Relaxed surfaces of AgBiW2O8 (C2/m)

Miller indices refer to the conventional cell with roughly a = 10.3 Å, b = 11.2 Å, c = 7.4 Å, beta = 127.6°. A slab's termination, or an adsorbate's site, needn't be the most stable one. Unless it was free, the lattice is the bulk crystal's, which may come from another functional.

A (110) slab (4 Ag, 4 Bi, 32 O and 8 W atoms), relaxed in r2SCAN+rVV10:
48
Lattice="7.235 0 0 3.0937 6.7622 0 0 0 26.8424" pbc="T T F"
O 4.63 4.59 7.401
O 6.174 2.366 7.982
O 0.862 0.467 8.209
O 3.462 2.114 8.163
Bi 6.104 6.67 8.393
W 4.631 3.404 8.672
Ag 8.76 4.218 8.711
O 8.506 6.552 8.789
W 6.689 1.006 9.152
O 6.238 4.521 9.524
O 3.579 4.248 9.934
O 8.036 2.466 10.07
O 2.722 0.432 10.439
O 5.483 2.254 10.353
O 7.227 0.234 10.832
W 6.708 3.763 11.221
O 8.061 4.895 11.483
W 1.602 1.35 11.583
Bi 3.13 4.902 12.009
O 2.757 2.609 12.131
Ag 4.751 0.964 12.185
O 5.406 4.376 12.253
O 7.284 2.388 12.421
O 1.519 0.245 12.997
O 8.81 6.518 13.846
O 3.044 4.374 14.422
O 4.923 2.386 14.589
O 7.572 4.153 14.711
Ag 5.577 5.798 14.657
Bi 7.199 1.86 14.834
W 8.727 5.412 15.259
O 2.267 1.867 15.359
W 3.621 2.999 15.622
O 3.102 6.528 16.01
O 7.607 6.33 16.404
O 4.846 4.508 16.49
O 2.293 4.296 16.772
O 6.75 2.514 16.908
O 4.091 2.242 17.319
W 3.64 5.756 17.69
O 1.823 0.211 18.054
Ag 1.569 2.544 18.131
W 5.698 3.358 18.171
Bi 4.224 0.092 18.449
O 9.467 6.295 18.633
O 6.866 4.648 18.679
O 4.154 4.397 18.861
O 5.699 2.172 19.441

A (130) slab (8 Ag, 8 Bi, 64 O and 16 W atoms), relaxed in r2SCAN+rVV10 with the first 48 atoms held:
96
Lattice="7.235 0 0 2.046 13.1358 0 0 0 30.4833" pbc="T T F"
W 6.711 2.887 11.982
O 4.713 6.808 12.127
O 1.674 10.175 12.106
O 6.18 9.803 12.219
Ag 1.475 5.841 12.569
O 6.993 12.451 12.676
O 2.722 1.784 12.905
W 4.57 5.166 12.878
O 4.334 11.641 13.046
O 7.228 1.455 13.113
Bi 2.046 12.189 13.173
O 0.776 3.773 13.515
O 5.411 3.468 13.655
Bi 6.187 8.188 13.997
O 6.195 5.786 14.057
O 3.899 8.735 14.124
W 1.617 2.075 14.292
O 3.465 5.457 14.265
O 1.24 7.925 14.494
Ag 4.712 1.4 14.601
O 1.474 0.433 15.043
O 2.053 10.574 14.951
O 6.559 10.202 15.064
W 6.711 4.354 15.188
W 2.57 8.782 15.295
O 2.722 2.934 15.419
O 7.807 12.702 15.44
O 7.228 2.562 15.532
Ag 4.569 11.736 15.882
O 8.041 5.21 15.989
O 5.816 7.679 16.219
W 7.664 11.061 16.191
O 5.382 4.4 16.36
O 3.086 7.349 16.427
Bi 3.094 4.948 16.486
O 3.87 9.667 16.829
O 8.505 9.363 16.968
Bi 7.235 0.947 17.31
O 4.947 1.494 17.437
O 2.053 11.681 17.37
W 4.711 7.97 17.606
O 6.559 11.352 17.578
O 2.288 0.684 17.808
Ag 7.806 7.295 17.914
O 3.101 3.333 18.264
O 7.607 2.961 18.378
O 4.568 6.328 18.357
W 2.57 10.249 18.502
O 7.1 10.173 7.574
Bi 2.105 9.731 7.674
O 4.347 9.392 7.941
O 2.44 11.664 8.364
O 5.193 11.987 8.39
W 5.735 10.205 8.736
O 1.61 1.055 8.917
W 3.652 12.548 9.486
O 1.777 9.014 9.61
O 6.276 8.76 9.801
Ag 5.704 0.054 9.872
O 7.01 11.065 10.237
O 4.449 10.743 10.388
Bi 3.053 2.316 10.804
O 5.188 13.118 10.776
O 0.885 2.859 10.902
W 7.79 9.256 11.004
O 2.565 12.663 10.956
O 5.41 1.984 11.107
Ag 3.757 8.721 11.437
O 6.154 4.6 11.641
O 3.404 4.317 11.768
O 7.784 7.683 11.802
W 5.652 11.588 11.872
W 3.629 1.548 18.612
O 1.497 5.453 18.681
O 5.877 8.819 18.715
O 3.127 8.536 18.842
Ag 5.524 4.414 19.046
O 3.871 11.152 19.377
O 6.716 0.473 19.527
W 1.491 3.88 19.48
O 8.396 10.277 19.582
O 4.093 0.018 19.708
Bi 6.228 10.82 19.68
O 4.832 2.393 20.095
O 2.271 2.07 20.246
Ag 3.577 13.082 20.611
O 3.005 4.376 20.682
O 7.504 4.122 20.874
W 5.629 0.588 20.997
O 7.671 12.08 21.566
W 3.546 2.93 21.747
O 4.088 1.148 22.094
O 6.841 1.472 22.12
O 4.934 3.744 22.543
Bi 7.176 3.404 22.809
O 2.181 2.963 22.909

A (110) slab (6 Ag, 6 Bi, 48 O and 12 W atoms), relaxed in r2SCAN+rVV10 with the first 26 atoms held:
72
Lattice="7.235 0 0 3.0937 6.7622 0 0 0 33.2788" pbc="T T F"
O 1.474 0.281 13.036
O 8.854 6.482 13.806
O 3.101 4.387 14.423
O 4.947 2.378 14.603
O 7.607 4.117 14.704
Ag 5.616 5.856 14.666
Bi 7.235 1.839 14.761
O 2.288 1.854 15.323
W 8.711 5.419 15.266
W 3.617 2.993 15.601
O 3.101 6.537 15.989
O 7.607 6.352 16.332
O 4.918 4.516 16.504
O 2.317 4.319 16.775
O 6.863 2.484 16.947
O 4.134 2.299 17.289
W 3.617 5.843 17.677
O 1.853 0.22 17.956
W 5.759 3.417 18.013
Bi 4.141 0.235 18.518
Ag 1.619 2.98 18.613
O 6.863 4.718 18.575
O 9.523 6.457 18.676
O 4.134 4.449 18.856
O 5.615 2.354 19.472
O 2.667 1.793 20.243
O 4.61 4.585 7.413
O 6.159 2.364 8.005
O 0.842 0.461 8.232
O 3.444 2.108 8.188
Bi 6.086 6.67 8.405
W 4.609 3.407 8.691
Ag 8.752 4.224 8.739
O 8.483 6.554 8.809
W 6.669 1.005 9.173
O 6.223 4.523 9.535
O 3.568 4.252 9.951
O 8.03 2.462 10.09
O 5.471 2.262 10.378
O 2.709 0.42 10.463
O 7.208 0.237 10.853
W 6.683 3.775 11.234
O 8.051 4.89 11.486
W 1.591 1.358 11.587
O 2.742 2.612 12.144
Bi 3.106 4.926 12.054
Ag 4.726 0.973 12.222
O 5.4 4.409 12.274
O 7.263 2.396 12.433
O 7.207 6.44 20.846
O 9.069 4.427 21.005
Ag 6.65 1.1 21.056
O 4.493 6.224 21.134
Bi 4.129 3.91 21.225
W 2.55 0.716 21.692
O 6.419 3.945 21.793
W 7.787 5.061 22.044
O 4.168 1.836 22.426
O 1.433 1.654 22.815
O 8.999 6.574 22.901
O 6.44 6.374 23.189
O 3.667 4.584 23.327
O 8.247 4.312 23.744
W 4.707 1.069 24.106
O 5.987 2.282 24.469
Ag 5.718 4.612 24.54
W 2.626 5.429 24.588
Bi 1.149 2.166 24.873
O 3.299 1.613 25.047
O 3.791 6.727 25.091
O 8.311 6.472 25.274
O 2.625 4.251 25.866
